Relaxed point defects in MgHgO2 (R-3m)

Each is one defect in a periodic cell, named by the atoms that it adds and removes. Nearby atoms may have rearranged, and its site needn't be the most stable one. Unless it was free, the lattice is the bulk crystal's, which may come from another functional.

Mn in place of one Mg atom (Hg16Mg15MnO32, charge +1, atomic moments summing to 3.8 μB), loosely relaxed in r2SCAN:
64
Lattice="6.3983 -3.6941 -6.0142 0 7.3881 -6.0142 6.3983 3.6941 6.0142" pbc="T T T"
Hg 4.831 2.8 -9.034
Hg 7.95 2.809 -9.045
O 8.007 2.78 -7.058
O 6.401 -0.006 -7.031
O 4.79 2.78 -7.046
O 3.174 5.556 -7.027
O 6.398 5.554 -7.001
O 9.622 5.555 -7.028
Mg 4.808 -0.891 -5.991
Mg 7.997 -0.891 -5.997
Mg 3.201 1.849 -6.017
Mg 6.398 1.861 -6.016
Mg 4.793 4.628 -6.006
Mg 8.002 4.627 -6.007
Mg 9.592 7.386 -6.011
O 1.472 6.528 -5.051
O 6.403 -1.835 -4.969
O 4.802 0.946 -5.007
O 7.996 0.947 -5.009
O 3.183 3.72 -5
O 6.398 3.703 -5.003
O 9.607 3.714 -5.003
O 4.765 6.473 -4.992
O 8.024 6.471 -4.994
O 11.306 6.512 -5.035
Hg 3.201 -1.845 -3.01
Hg 6.4 -1.8 -2.972
Hg 4.79 0.941 -3.016
Hg 8.016 0.94 -3.019
Hg 0.002 3.696 -3.01
Hg 3.187 3.7 -3.008
Hg 6.4 3.696 -3.01
Hg 9.613 3.693 -3.011
Hg 4.785 6.453 -3.001
Hg 8.01 6.451 -3.003
Hg 6.4 9.193 -3.047
O 6.397 9.229 -1.051
O 1.495 0.881 -0.985
O 4.776 0.921 -1.026
O 8.034 0.919 -1.028
O 11.328 0.865 -0.969
O 3.193 3.679 -1.016
O 6.401 3.69 -1.016
O 9.616 3.672 -1.02
O 4.804 6.446 -1.01
O 7.998 6.447 -1.013
Mn 0.002 0.003 -0.003
Mg 3.208 0.006 -0.008
Mg 6.4 0.002 -0.003
Mg 4.797 2.765 -0.012
Mg 8.007 2.764 -0.014
Mg 3.201 5.543 -0.003
Mg 6.401 5.531 -0.003
Mg 4.803 8.284 -0.023
Mg 7.992 8.283 -0.029
O 3.178 1.838 1.009
O 6.402 1.838 0.982
O 9.625 1.836 1.008
O 4.793 4.613 1.038
O 8.01 4.612 1.026
O 6.399 7.398 1.011
Hg 3.201 1.849 3.005
Hg 4.85 4.583 3.025
Hg 7.97 4.593 3.014

Mn in place of one Mg atom (Hg16Mg15MnO32, charge -1, atomic moments summing to 3.9 μB), loosely relaxed in r2SCAN:
64
Lattice="6.3983 -3.6941 -6.0142 0 7.3881 -6.0142 6.3983 3.6941 6.0142" pbc="T T T"
Hg 4.789 2.763 -9.001
O 6.401 -0.001 -7.021
O 4.799 2.771 -7.005
O 8.003 2.769 -7.005
O 3.2 5.543 -7.021
O 6.4 5.542 -7.007
O 9.602 5.542 -7.023
Mg 4.792 -0.906 -6.018
Mg 3.201 1.849 -6.016
Mg 6.402 1.852 -6.017
Mg 1.609 4.603 -6.015
Mg 4.801 4.617 -6.013
Mg 7.999 4.615 -6.017
O 6.4 -1.82 -4.994
O 4.802 0.93 -5.01
O 7.997 0.931 -5.009
O 3.203 3.697 -5.013
O 6.399 3.699 -5.008
O 9.595 3.698 -5.012
O 1.608 6.465 -4.998
O 4.801 6.465 -5.011
O 7.997 6.464 -5.012
O 11.181 6.458 -4.996
Hg 3.201 -1.844 -3.01
Hg 6.405 -1.822 -2.988
Hg 4.793 0.926 -3.009
Hg 8.009 0.923 -3.009
Hg 0.002 3.695 -3.01
Hg 3.191 3.696 -3.011
Hg 6.4 3.696 -3.01
Hg 9.608 3.697 -3.009
Hg 1.612 6.458 -2.989
Hg 4.791 6.47 -3.011
Hg 8.006 6.467 -3.011
Hg 6.396 9.216 -3.034
O 1.618 0.934 -1.024
O 4.802 0.928 -1.007
O 7.999 0.927 -1.007
O 11.192 0.928 -1.022
O 3.205 3.695 -1.007
O 6.401 3.694 -1.012
O 9.596 3.696 -1.007
O 4.805 6.462 -1.01
O 7.998 6.462 -1.01
O 6.401 9.209 -1.027
Mn 0.001 0.001 -0.004
Mg 3.217 0.003 -0.001
Mg 6.4 0.002 -0.002
Mg 9.583 0.001 -0.004
Mg 1.611 2.791 -0.002
Mg 4.801 2.778 -0.003
Mg 7.999 2.776 -0.005
Mg 3.201 5.543 -0.002
Mg 6.399 5.541 -0.001
Mg 4.791 8.296 -0.003
O 9.6 1.849 1.002
O 3.199 1.851 1.003
O 6.399 1.85 0.987
O 4.798 4.623 0.985
O 8.001 4.622 0.988
O 6.399 7.394 1.003
Hg 3.201 1.85 3.004
Hg 4.789 4.629 2.983
Hg 8.009 4.628 2.981

Mn in place of one Mg atom (Hg16Mg15MnO32, charge -3, atomic moments summing to 4 μB), relaxed in r2SCAN:
64
Lattice="6.3983 -3.6941 -6.0142 0 7.3881 -6.0142 6.3983 3.6941 6.0142" pbc="T T T"
Hg 6.392 5.545 -8.993
O 6.402 0.005 -7.007
O 4.801 2.78 -6.968
O 7.994 2.769 -6.955
O 3.201 5.549 -7.011
O 6.406 5.545 -6.97
O 9.604 5.546 -6.996
Mg 6.395 1.851 -6.009
Mg 1.607 4.61 -6.013
Mg 4.799 4.621 -6.007
Mg 8.003 4.616 -6.005
Mn 0.01 7.388 -6.007
O 6.381 -1.847 -5.015
O 4.8 0.923 -5.027
O 7.99 0.919 -5.011
O 3.202 3.701 -5.021
O 6.403 3.696 -5.007
O 9.603 3.691 -5.021
O 1.595 6.439 -5.007
O 4.798 6.467 -5.024
O 8.005 6.464 -5.025
O 11.226 6.483 -5.034
Hg 4.764 0.902 -3.016
Hg 8.001 0.926 -3.013
Hg 1.681 1.039 -3.033
Hg 0.014 3.696 -3.008
Hg 3.193 3.698 -3.003
Hg 6.381 3.704 -3.018
Hg 9.624 3.709 -3.017
Hg 11.177 6.432 -2.987
Hg 1.633 6.472 -2.969
Hg 4.788 6.456 -3.007
Hg 8.014 6.5 -3.014
Hg 3.213 9.225 -3.006
Hg 6.402 9.212 -3.04
O 4.795 0.922 -1.005
O 8.004 0.924 -1.012
O 11.196 0.942 -1.011
O 3.201 3.704 -0.986
O 6.389 3.69 -1.029
O 9.603 3.684 -1.014
O 4.81 6.467 -0.991
O 7.999 6.478 -1.005
O 6.41 9.26 -0.988
O 1.55 0.897 -0.943
Mg 3.196 0.001 -0.001
Mg 6.397 0.004 -0.002
Mg 9.594 0.003 -0.006
Mg 1.602 2.77 -0.004
Mg 4.8 2.77 -0.015
Mg 7.993 2.773 -0.015
Mg 11.19 2.786 -0.009
Mg 3.201 5.542 0.001
Mg 6.407 5.535 -0.013
Mg 9.587 5.538 -0.001
Mg 4.804 8.308 -0.003
O 6.398 1.848 0.936
O 7.981 4.595 0.908
O 9.597 1.844 0.978
O 3.2 1.851 0.986
O 4.803 4.622 0.967
O 6.397 7.385 0.991
Hg 9.588 1.86 2.999
Hg 4.812 4.598 2.981

Mn in place of one Mg atom (Hg16Mg15MnO32, charge -2, atomic moments summing to 4.7 μB), loosely relaxed in r2SCAN:
64
Lattice="6.3983 -3.6941 -6.0142 0 7.3881 -6.0142 6.3983 3.6941 6.0142" pbc="T T T"
Hg 4.786 2.774 -9.001
Hg 8.014 2.778 -9.001
O 6.401 -0.001 -7.02
O 4.8 2.767 -6.992
O 8.002 2.765 -6.993
O 3.199 5.543 -7.004
O 6.4 5.541 -6.98
O 9.603 5.541 -7.003
Mg 3.201 1.848 -6.017
Mg 6.4 1.85 -6.018
Mg 1.609 4.608 -6.013
Mg 4.802 4.619 -6.013
Mg 7.999 4.618 -6.016
O 6.399 -1.846 -5.02
O 4.803 0.931 -5.025
O 7.995 0.933 -5.023
O 3.203 3.699 -5.016
O 6.4 3.697 -5.009
O 9.596 3.699 -5.016
O 1.604 6.462 -5.005
O 4.798 6.464 -5.013
O 8.003 6.464 -5.015
O 11.198 6.465 -5.008
Hg 3.202 -1.842 -3.009
Hg 6.402 -1.814 -2.987
Hg 1.618 0.926 -3.035
Hg 4.796 0.908 -3.014
Hg 8.007 0.907 -3.012
Hg 0.002 3.694 -3.011
Hg 3.189 3.697 -3.011
Hg 6.399 3.694 -3.01
Hg 9.609 3.692 -3.01
Hg 4.794 6.486 -3.006
Hg 8.004 6.487 -3.005
Hg 6.398 9.218 -3.03
O 1.602 0.927 -1.01
O 4.799 0.928 -1.001
O 8.001 0.929 -1.002
O 11.197 0.929 -1.013
O 3.203 3.695 -1.005
O 6.399 3.693 -1.012
O 9.598 3.694 -1.006
O 4.805 6.46 -0.999
O 7.997 6.462 -0.998
O 6.402 9.233 -1
Mn 0.003 0.004 -0.004
Mg 3.214 0.003 0
Mg 6.4 0.001 -0.001
Mg 9.586 0.002 -0.004
Mg 1.608 2.784 -0.004
Mg 4.8 2.773 -0.004
Mg 7.999 2.773 -0.006
Mg 11.192 2.783 -0.006
Mg 3.201 5.543 -0.003
Mg 6.4 5.541 -0.003
Mg 4.794 8.302 -0.002
O 3.197 1.85 0.986
O 9.602 1.849 0.986
O 6.4 1.85 0.966
O 4.799 4.627 0.969
O 7.999 4.625 0.966
O 6.4 7.395 1
Hg 3.201 1.852 3.005
Hg 4.782 4.616 2.98

Mn in place of one Mg atom (Hg16Mg15MnO32, atomic moments summing to 4.7 μB), loosely relaxed in r2SCAN:
64
Lattice="6.3983 -3.6941 -6.0142 0 7.3881 -6.0142 6.3983 3.6941 6.0142" pbc="T T T"
O 6.401 -0.002 -7.032
O 4.8 2.771 -7.016
O 8.001 2.771 -7.017
O 3.199 5.544 -7.03
O 6.401 5.542 -7.016
O 9.603 5.544 -7.031
Mg 3.201 1.849 -6.016
Mg 6.4 1.85 -6.014
Mg 1.611 4.603 -6.014
Mg 4.802 4.618 -6.012
Mg 7.999 4.618 -6.014
O 6.398 -1.832 -4.992
O 4.8 0.928 -5.004
O 7.998 0.929 -5.003
O 3.204 3.694 -5.002
O 6.4 3.697 -5.002
O 9.595 3.694 -5.003
O 1.615 6.458 -4.989
O 4.802 6.465 -5.003
O 7.998 6.466 -5.004
O 11.182 6.459 -4.99
Hg 3.202 -1.844 -3.01
Hg 6.403 -1.831 -2.992
Hg 1.615 0.941 -3.029
Hg 4.796 0.923 -3.01
Hg 8.006 0.923 -3.01
Hg 11.183 0.94 -3.028
Hg 0.002 3.697 -3.01
Hg 3.192 3.698 -3.01
Hg 6.4 3.696 -3.01
Hg 9.608 3.695 -3.01
Hg 1.617 6.454 -2.992
Hg 4.794 6.47 -3.01
Hg 8.005 6.47 -3.009
Hg 11.186 6.452 -2.991
O 1.616 0.933 -1.029
O 4.802 0.926 -1.016
O 7.998 0.927 -1.016
O 11.185 0.934 -1.031
O 3.205 3.697 -1.017
O 6.4 3.695 -1.017
O 9.596 3.698 -1.017
O 4.803 6.464 -1.016
O 8 6.464 -1.016
O 6.402 9.223 -1.026
Mn 0.001 0.001 -0.002
Mg 3.218 0.002 -0.001
Mg 6.4 0.002 -0.003
Mg 9.582 0.002 -0.004
Mg 1.61 2.789 -0.004
Mg 4.801 2.774 -0.006
Mg 7.998 2.774 -0.007
Mg 11.189 2.789 -0.006
Mg 3.201 5.543 -0.003
Mg 6.4 5.542 -0.005
Mg 4.791 8.298 -0.001
O 3.197 1.849 1.011
O 9.601 1.849 1.01
O 6.399 1.85 0.997
O 4.798 4.622 0.997
O 7.999 4.621 0.997
O 6.399 7.394 1.013
Hg 3.201 1.85 3.004
Hg 6.398 1.836 2.987

Mn in place of one Mg atom (Hg32Mg31MnO64, charge +2, atomic moments summing to 2.9 μB), relaxed in r2SCAN:
128
Lattice="-12.7966 0 0 -6.3983 -11.0822 0 -6.3983 -3.6941 12.0283" pbc="T T T"
Mg -8.015 -8.283 0
Mg -4.782 -8.283 -0.001
Mg -9.597 -5.541 0
Mg -6.398 -5.532 0.013
Mg -3.199 -5.541 0
Mg -11.181 -2.799 0
Mg -7.99 -2.775 0.012
Mg -4.807 -2.775 0.013
Mg -1.616 -2.8 0.001
Mg -9.565 0 -0.001
Mg -6.398 0 0
Mg -3.232 0 0.001
Mn 0 0 0
O -6.399 -9.405 0.97
O -16.031 -9.255 0.99
O -9.564 -9.255 0.991
O -12.797 -9.241 1.007
O -14.401 -6.463 1.007
O -11.193 -6.463 1.007
O -7.985 -6.49 1.029
O -4.812 -6.488 1.029
O -12.797 -3.655 0.991
O -9.612 -3.671 1.029
O -6.399 -3.695 1.044
O -3.186 -3.672 1.029
O -8.024 -0.924 1.029
O -4.773 -0.923 1.029
O -11.344 -0.839 0.971
O -1.451 -0.838 0.971
Hg -20.746 -11.978 2.995
Hg -17.643 -11.979 2.995
Hg -14.404 -12.006 3.022
Hg -11.19 -12.005 3.022
Hg -19.196 -9.29 2.994
Hg -15.999 -9.237 2.99
Hg -12.797 -9.236 3.002
Hg -9.596 -9.236 2.99
Hg -17.599 -6.471 3.022
Hg -14.397 -6.465 3.002
Hg -11.196 -6.464 3.002
Hg -7.994 -6.471 3.022
Hg -15.992 -3.688 3.022
Hg -12.796 -3.692 2.99
Hg -9.601 -3.688 3.022
Hg -6.399 -3.694 3.037
O -20.797 -12.007 4.972
O -17.592 -12.008 4.971
O -14.398 -12.009 5.011
O -11.195 -12.009 5.012
O -19.195 -9.231 4.971
O -15.996 -9.235 4.98
O -12.797 -9.237 4.995
O -9.597 -9.234 4.98
O -17.6 -6.464 5.011
O -14.398 -6.463 4.995
O -11.194 -6.463 4.995
O -7.993 -6.463 5.012
O -15.998 -3.69 5.012
O -12.796 -3.694 4.98
O -9.594 -3.69 5.012
O -6.398 -3.693 5.033
Mg -12.797 -12.918 6.016
Mg -17.586 -10.153 6.012
Mg -14.393 -10.153 6.014
Mg -11.201 -10.152 6.014
Mg -8.008 -10.153 6.013
Mg -15.989 -7.389 6.014
Mg -12.797 -7.388 6.014
Mg -9.604 -7.388 6.014
Mg -6.398 -7.388 6.014
Mg -17.585 -4.623 6.016
Mg -14.392 -4.624 6.014
Mg -11.2 -4.624 6.014
Mg -8.007 -4.623 6.016
Mg -12.797 -1.859 6.013
Mg -9.597 -1.847 6.014
Mg -3.199 -1.847 6.014
O -19.195 -11.083 6.995
O -15.999 -11.086 7.017
O -12.797 -11.082 7.048
O -9.596 -11.086 7.017
O -17.6 -8.313 7.016
O -14.399 -8.314 7.034
O -11.195 -8.313 7.034
O -7.994 -8.312 7.017
O -15.996 -5.542 7.048
O -12.797 -5.539 7.034
O -9.598 -5.542 7.048
O -14.398 -2.768 7.017
O -11.195 -2.767 7.017
O -6.398 -5.545 7.057
O -8.002 -2.769 7.057
O -4.796 -2.769 7.057
Hg -19.195 -11.083 8.991
Hg -15.993 -11.089 9.006
Hg -12.797 -11.084 9.038
Hg -9.601 -11.088 9.006
Hg -17.599 -8.306 9.006
Hg -14.397 -8.312 9.026
Hg -11.196 -8.312 9.026
Hg -7.994 -8.306 9.007
Hg -15.998 -5.541 9.038
Hg -12.796 -5.54 9.026
Hg -9.595 -5.54 9.039
Hg -6.398 -5.487 9.034
Hg -14.403 -2.771 9.006
Hg -11.189 -2.77 9.007
Hg -7.95 -2.798 9.033
Hg -4.847 -2.799 9.033
O -20.821 -13.853 10.999
O -17.569 -13.853 11
O -22.408 -11.104 10.999
O -19.195 -11.082 10.985
O -15.981 -11.105 10.999
O -12.797 -11.121 11.037
O -20.782 -8.288 11
O -17.608 -8.287 10.999
O -14.4 -8.314 11.022
O -11.193 -8.313 11.021
O -16.03 -5.522 11.037
O -12.796 -5.536 11.022
O -9.563 -5.521 11.038
O -24.142 -13.939 11.057
O -14.249 -13.937 11.057
O -19.195 -5.371 11.058
Mg -20.787 -12.001 12.016
Mg -17.603 -12.001 12.016
Mg -19.195 -9.244 12.016

Mn in place of one Mg atom (Hg16Mg15MnO32, charge +2, atomic moments summing to 2.9 μB), relaxed in HSE06:
64
Lattice="6.3983 -3.6941 -6.0142 0 7.3881 -6.0142 6.3983 3.6941 6.0142" pbc="T T T"
Hg 4.839 2.797 -9.036
Hg 7.958 2.795 -9.036
Hg 6.397 5.498 -9.036
O 4.789 2.765 -7.066
O 8.011 2.766 -7.065
O 6.4 5.556 -7.066
O 6.4 -0.042 -7.039
O 3.163 5.563 -7.04
O 9.638 5.564 -7.038
Mg 4.786 -0.896 -6.016
Mg 3.201 1.849 -6.017
Mg 6.4 1.845 -6.006
Mg 1.616 4.594 -6.017
Mg 4.796 4.622 -6.006
Mg 8.003 4.622 -6.005
O 6.4 -2.024 -5.037
O 4.816 0.909 -4.989
O 7.985 0.909 -4.989
O 3.193 3.719 -4.989
O 6.399 3.698 -4.996
O 9.608 3.719 -4.989
O 4.776 6.464 -4.989
O 8.023 6.464 -4.988
O 1.447 6.557 -5.038
O 11.355 6.558 -5.036
Hg 3.201 -1.845 -3.01
Hg 4.799 0.926 -3.01
Hg 7.999 0.928 -3.01
Hg 0.002 3.697 -3.01
Hg 3.2 3.695 -3.009
Hg 6.4 3.696 -3.01
Hg 9.6 3.698 -3.01
Hg 4.801 6.465 -3.01
Hg 8.001 6.466 -3.01
O 1.445 0.834 -0.984
O 11.354 0.835 -0.982
O 4.777 0.929 -1.031
O 8.024 0.929 -1.03
O 3.192 3.673 -1.031
O 6.401 3.695 -1.024
O 9.608 3.673 -1.031
O 4.815 6.484 -1.03
O 7.984 6.483 -1.031
O 6.4 9.417 -0.982
Mn 0.002 0.002 -0.002
Mg 3.229 0.002 -0.004
Mg 6.4 0.002 -0.003
Mg 9.57 0.002 -0.002
Mg 1.615 2.799 -0.004
Mg 4.797 2.77 -0.015
Mg 8.004 2.77 -0.014
Mg 3.201 5.543 -0.003
Mg 6.4 5.547 -0.014
Mg 4.786 8.288 -0.002
O 3.162 1.829 1.019
O 6.4 1.836 1.046
O 9.637 1.829 1.02
O 4.789 4.627 1.046
O 8.011 4.627 1.046
O 6.4 7.434 1.02
Hg 3.201 1.849 3.004
Hg 6.403 1.895 3.016
Hg 4.841 4.598 3.016
Hg 7.962 4.596 3.016

Mn in place of one Mg atom (Hg16Mg15MnO32, charge +1, atomic moments summing to 3.9 μB), loosely relaxed in HSE06:
64
Lattice="6.3983 -3.6941 -6.0142 0 7.3881 -6.0142 6.3983 3.6941 6.0142" pbc="T T T"
Hg 4.837 2.8 -9.04
Hg 7.95 2.808 -9.05
O 4.789 2.781 -7.064
O 8.008 2.781 -7.075
O 6.4 -0.003 -7.043
O 3.175 5.556 -7.041
O 6.397 5.555 -7.014
O 9.621 5.554 -7.041
Mg 4.807 -0.886 -5.989
Mg 7.998 -0.886 -5.993
Mg 3.201 1.849 -6.017
Mg 6.399 1.864 -6.019
Mg 4.793 4.628 -6.006
Mg 8.003 4.628 -6.009
Mg 9.591 7.387 -6.013
O 6.403 -1.808 -4.952
O 4.802 0.95 -4.995
O 7.997 0.952 -4.998
O 3.185 3.72 -4.989
O 6.399 3.704 -4.993
O 9.608 3.714 -4.993
O 1.472 6.525 -5.042
O 4.767 6.473 -4.98
O 8.025 6.472 -4.982
O 11.305 6.509 -5.029
Hg 3.201 -1.845 -3.01
Hg 6.4 -1.808 -2.973
Hg 4.79 0.938 -3.017
Hg 8.015 0.937 -3.02
Hg 0.002 3.696 -3.01
Hg 3.186 3.7 -3.008
Hg 6.4 3.696 -3.01
Hg 9.614 3.693 -3.012
Hg 4.785 6.455 -3
Hg 8.011 6.454 -3.002
Hg 6.4 9.2 -3.047
O 6.397 9.2 -1.069
O 1.495 0.883 -0.99
O 4.775 0.92 -1.038
O 8.033 0.919 -1.04
O 11.329 0.868 -0.978
O 3.193 3.678 -1.027
O 6.401 3.689 -1.027
O 9.615 3.672 -1.03
O 4.803 6.44 -1.021
O 7.998 6.442 -1.024
Mn 0.002 0.002 -0.003
Mg 3.209 0.006 -0.007
Mg 6.4 0.002 -0.003
Mg 4.797 2.765 -0.011
Mg 8.007 2.764 -0.013
Mg 3.201 5.543 -0.003
Mg 6.401 5.529 -0.001
Mg 4.802 8.279 -0.026
Mg 7.993 8.278 -0.031
O 3.179 1.838 1.022
O 6.402 1.837 0.994
O 9.625 1.836 1.021
O 8.011 4.611 1.045
O 6.4 7.396 1.024
O 4.792 4.612 1.055
Hg 3.201 1.849 3.004
Hg 4.852 4.585 3.03
Hg 7.963 4.592 3.02

Mn in place of one Mg atom (Hg16Mg15MnO32, atomic moments summing to 4.7 μB), relaxed in HSE06:
64
Lattice="6.3983 -3.6941 -6.0142 0 7.3881 -6.0142 6.3983 3.6941 6.0142" pbc="T T T"
O 6.4 0.004 -7.045
O 4.802 2.773 -7.031
O 7.997 2.773 -7.031
O 3.203 5.541 -7.044
O 6.399 5.539 -7.031
O 9.597 5.541 -7.044
Mg 4.789 -0.902 -6.019
Mg 3.201 1.849 -6.017
Mg 6.4 1.851 -6.013
Mg 1.613 4.601 -6.014
Mg 4.802 4.618 -6.011
Mg 7.998 4.618 -6.012
O 6.4 -1.786 -4.972
O 4.797 0.933 -4.989
O 8.003 0.934 -4.989
O 3.206 3.689 -4.988
O 6.4 3.697 -4.988
O 9.594 3.69 -4.988
O 1.654 6.439 -4.97
O 11.147 6.439 -4.971
O 4.809 6.467 -4.988
O 7.991 6.467 -4.989
Hg 3.201 -1.845 -3.01
Hg 6.402 -1.83 -2.992
Hg 1.614 0.938 -3.029
Hg 4.8 0.927 -3.01
Hg 8.001 0.926 -3.01
Hg 11.184 0.937 -3.028
Hg 0.002 3.697 -3.01
Hg 3.199 3.697 -3.01
Hg 6.4 3.696 -3.01
Hg 9.601 3.695 -3.01
Hg 1.615 6.456 -2.992
Hg 4.798 6.467 -3.009
Hg 8 6.465 -3.009
Hg 11.187 6.455 -2.992
O 4.809 0.925 -1.03
O 7.991 0.925 -1.031
O 1.654 0.955 -1.05
O 11.146 0.955 -1.05
O 3.207 3.703 -1.031
O 6.4 3.695 -1.032
O 9.594 3.703 -1.031
O 4.797 6.459 -1.03
O 8.002 6.459 -1.03
O 6.4 9.179 -1.048
Mn 0.002 0.003 -0.003
Mg 3.224 0.002 -0.002
Mg 6.4 0.002 -0.003
Mg 9.577 0.002 -0.004
Mg 1.613 2.792 -0.004
Mg 4.803 2.774 -0.007
Mg 7.998 2.773 -0.008
Mg 3.201 5.543 -0.002
Mg 6.4 5.541 -0.007
Mg 4.789 8.295 -0.001
O 3.204 1.852 1.025
O 6.4 1.852 1.012
O 9.597 1.851 1.025
O 4.802 4.619 1.011
O 7.997 4.619 1.011
O 6.4 7.389 1.026
Hg 3.201 1.849 3.004
Hg 6.398 1.834 2.986

Mn in place of one Mg atom (Hg16Mg15MnO32, charge +3, atomic moments summing to 3.9 μB), loosely relaxed in HSE06:
64
Lattice="6.3983 -3.6941 -6.0142 0 7.3881 -6.0142 6.3983 3.6941 6.0142" pbc="T T T"
Hg 4.84 2.808 -9.038
Hg 7.961 2.808 -9.038
Hg 6.4 5.5 -9.037
O 4.787 2.776 -7.062
O 8.014 2.776 -7.062
O 6.4 5.563 -7.067
O 6.4 -0.03 -7.042
O 3.165 5.57 -7.041
O 9.636 5.57 -7.041
Mg 4.788 -0.919 -6.002
Mg 3.201 1.849 -6.016
Mg 6.4 1.842 -6.02
Mg 1.614 4.617 -6.032
Mg 4.794 4.639 -6.032
Mg 8.006 4.638 -6.032
O 6.4 -2.028 -5.036
O 4.818 0.894 -4.992
O 7.98 0.894 -4.992
O 3.191 3.705 -4.986
O 6.398 3.679 -4.992
O 9.607 3.705 -4.986
O 4.776 6.452 -4.986
O 8.022 6.452 -4.986
O 1.445 6.552 -5.036
O 11.354 6.552 -5.037
Hg 3.201 -1.845 -3.01
Hg 4.799 0.913 -3.008
Hg 8.001 0.914 -3.008
Hg 0.002 3.696 -3.009
Hg 3.192 3.696 -3.009
Hg 6.4 3.695 -3.01
Hg 9.608 3.696 -3.01
Hg 4.799 6.479 -3.011
Hg 8.002 6.479 -3.011
O 1.445 0.84 -0.983
O 11.355 0.84 -0.983
O 4.778 0.94 -1.034
O 8.023 0.94 -1.034
O 3.193 3.688 -1.033
O 6.402 3.713 -1.028
O 9.609 3.688 -1.033
O 4.82 6.498 -1.028
O 7.982 6.499 -1.028
O 6.4 9.421 -0.983
Mn 0.002 0.002 -0.003
Mg 3.228 0.002 -0.003
Mg 6.4 0.002 -0.003
Mg 9.572 0.002 -0.003
Mg 1.614 2.776 0.012
Mg 4.794 2.754 0.013
Mg 8.005 2.754 0.012
Mg 3.201 5.543 -0.002
Mg 6.4 5.55 0.001
Mg 4.788 8.311 -0.018
O 3.164 1.822 1.021
O 6.399 1.829 1.048
O 9.634 1.823 1.021
O 4.786 4.617 1.043
O 8.013 4.617 1.043
O 6.4 7.422 1.022
Hg 3.201 1.849 3.004
Hg 6.4 1.892 3.017
Hg 4.839 4.584 3.018
Hg 7.961 4.584 3.018

Mn in place of one Mg atom (Hg16Mg15MnO32, charge -1, atomic moments summing to 4.2 μB), relaxed in HSE06:
64
Lattice="6.3983 -3.6941 -6.0142 0 7.3881 -6.0142 6.3983 3.6941 6.0142" pbc="T T T"
O 6.406 0.007 -7.03
O 4.803 2.776 -7.031
O 7.996 2.778 -7.025
O 3.205 5.542 -7.044
O 6.397 5.54 -7.029
O 9.599 5.543 -7.045
Mg 6.402 1.85 -6.012
Mg 4.801 4.612 -6.007
Mg 7.998 4.615 -6.011
O 6.403 -1.793 -4.969
O 4.798 0.928 -4.996
O 8.005 0.932 -4.985
O 3.201 3.689 -5.004
O 6.4 3.697 -4.997
O 9.585 3.691 -5.004
O 1.641 6.45 -4.991
O 11.154 6.434 -4.971
O 4.807 6.466 -4.995
O 7.993 6.471 -5.003
Hg 3.199 -1.843 -3.009
Hg 6.4 -1.828 -2.99
Hg 1.609 0.944 -3.023
Hg 8.007 0.933 -3.005
Hg 4.801 0.962 -3.008
Hg 11.188 0.998 -3.024
Hg 3.2 3.696 -3.013
Hg 6.397 3.695 -3.011
Hg 9.614 3.689 -3.009
Hg 12.785 3.692 -3.009
Hg 1.612 6.415 -2.998
Hg 8 6.432 -3.015
Hg 11.189 6.442 -2.99
Hg 4.798 6.458 -3.013
O 4.81 0.921 -1.019
O 7.996 0.928 -1.024
O 11.165 0.937 -1.02
O 1.648 0.955 -1.041
O 3.2 3.703 -1.022
O 6.405 3.695 -1.026
O 9.587 3.705 -1.014
O 4.797 6.464 -1.032
O 8.002 6.463 -1.028
O 6.395 9.184 -1.048
Mn 0.001 0.003 -0.004
Mg 3.221 0.004 -0.003
Mg 6.401 0.003 -0.004
Mg 9.585 0.002 -0.002
Mg 1.612 2.797 -0.003
Mg 4.802 2.78 -0.014
Mg 7.998 2.78 -0.007
Mg 11.19 2.791 -0.013
Mg 3.202 5.543 -0.003
Mg 6.397 5.539 -0.004
Mg 9.597 5.541 -0.004
Mg 4.789 8.288 0.006
Mg 8.008 8.294 -0.001
O 3.204 1.849 1.024
O 9.597 1.849 1.027
O 6.399 1.851 1.011
O 4.803 4.609 0.991
O 7.996 4.619 1.015
O 6.406 7.389 1.012
Hg 6.401 1.837 2.986
Hg 3.202 1.854 3.004
